Relaxed structures: Al(001) on HfC(110) (rock salt structure)

The metal film is strained to fit the substrate, and the learned potential PET-MAD placed it. DFT then relaxed the substrate's upper half and the film's two nearest planes, with the rest of the film rigid.

The substrate's slab alone (15 C and 15 Hf atoms), relaxed in r2SCAN+rVV10:
30
Lattice="3.2741 4.6302 0 -6.5481 4.6302 0 0 0 25.9916" pbc="T T F"
C -3.274 2.315 5.5
C 0 2.315 5.5
C -3.274 6.945 5.5
Hf 0 0.001 5.58
Hf -3.274 4.631 5.58
Hf 0 4.631 5.58
C -4.911 4.631 7.022
C -1.637 4.631 7.022
C 1.637 4.631 7.022
Hf -1.637 2.316 7.056
Hf 1.637 2.316 7.056
Hf -1.637 6.946 7.056
Hf 0 0 8.716
C -3.274 2.315 8.716
C 0 2.315 8.716
Hf -3.274 4.63 8.716
Hf 0 4.63 8.716
C -3.274 6.945 8.716
Hf -1.637 2.316 10.376
Hf 1.637 2.316 10.376
C -4.911 4.631 10.41
C -1.637 4.631 10.41
C 1.637 4.631 10.41
Hf -1.637 6.946 10.376
Hf 0 0.001 11.852
C -3.274 2.315 11.931
C 0 2.315 11.931
Hf -3.274 4.631 11.852
Hf 0 4.631 11.852
C -3.274 6.945 11.931

The strained film alone (24 Al atoms), relaxed in r2SCAN+rVV10:
24
Lattice="3.2741 4.6302 0 -6.5481 4.6302 0 0 0 25.9916" pbc="T T F"
Al -0.962 1.423 14.005
Al -3.145 2.967 14.005
Al 0.675 3.739 14.005
Al -5.328 4.51 14.005
Al -1.508 5.282 14.005
Al -3.691 6.825 14.005
Al 0.949 1.81 16.058
Al -1.234 3.353 16.058
Al 2.586 4.125 16.058
Al -3.417 4.897 16.058
Al 0.403 5.668 16.058
Al -1.78 7.212 16.058
Al -0.96 1.424 18.179
Al -3.142 2.968 18.179
Al 0.677 3.74 18.179
Al -5.325 4.511 18.179
Al -1.505 5.283 18.179
Al -3.688 6.826 18.179
Al 0.95 1.81 20.174
Al -1.232 3.354 20.174
Al 2.587 4.125 20.174
Al -3.415 4.897 20.174
Al 0.405 5.669 20.174
Al -1.778 7.212 20.174
